Relaxed point defects in Tm4RhIn (F-43m)

Each is one defect in a periodic cell, named by the atoms that it adds and removes. Nearby atoms may have rearranged, and its site needn't be the most stable one. Unless it was free, the lattice is the bulk crystal's, which may come from another functional.

One In vacancy (In7Rh8Tm32), relaxed in r2SCAN:
47
Lattice="6.693 0 6.693 0 -6.693 -6.693 26.7722 0 0" pbc="T T T"
Tm 17.559 -6.689 -6.683
Tm 1.329 -5.364 -5.354
Rh 11.96 -5.273 -5.206
In 17.855 -4.457 -4.456
In 4.453 -4.45 -4.443
Tm 20.093 -6.679 -4.158
Tm 10.02 -5.834 -3.36
Tm 7.552 -3.366 -3.36
Tm 23.428 -5.882 -3.348
Tm 12.584 -3.347 -3.334
Tm 13.387 -6.692 -2.543
In 2.256 -4.437 -2.256
In 15.616 -4.463 -2.206
In 17.847 -2.232 -2.225
Rh 25.32 -1.453 -1.452
Tm 5.367 -5.406 -1.361
Rh 21.519 -5.254 -1.442
Rh 8.144 -5.242 -1.425
Rh 11.942 -1.444 -1.434
Tm 18.745 -5.366 -1.303
Tm 14.713 -1.334 -1.303
Tm 23.42 -3.353 -0.811
Tm 10.041 -3.345 -0.792
Tm 29.295 -6.672 -0.023
Tm 13.361 -4.194 0.024
Tm 26.793 -4.17 -0.023
Tm 6.682 -2.549 -0.017
Tm 20.083 -2.52 0.01
Tm 9.192 -0.026 0.024
Tm 16.728 -3.351 0.821
Tm 30.106 -3.359 0.848
Tm 21.424 -5.348 1.338
Tm 12.043 -1.343 1.306
Tm 25.449 -1.323 1.323
Rh 32.027 -5.223 1.401
Rh 28.242 -1.438 1.401
Rh 14.806 -1.426 1.487
In 8.936 -2.24 2.25
In 22.316 -2.224 2.237
Tm 6.674 -0.019 2.482
Tm 32.658 -3.351 3.331
Tm 27.583 -3.344 3.345
Tm 30.115 -0.807 3.331
Tm 16.732 -0.802 3.359
Tm 26.77 -0.002 4.176
Tm 7.98 -1.326 5.332
Tm 10.837 -0.011 6.676
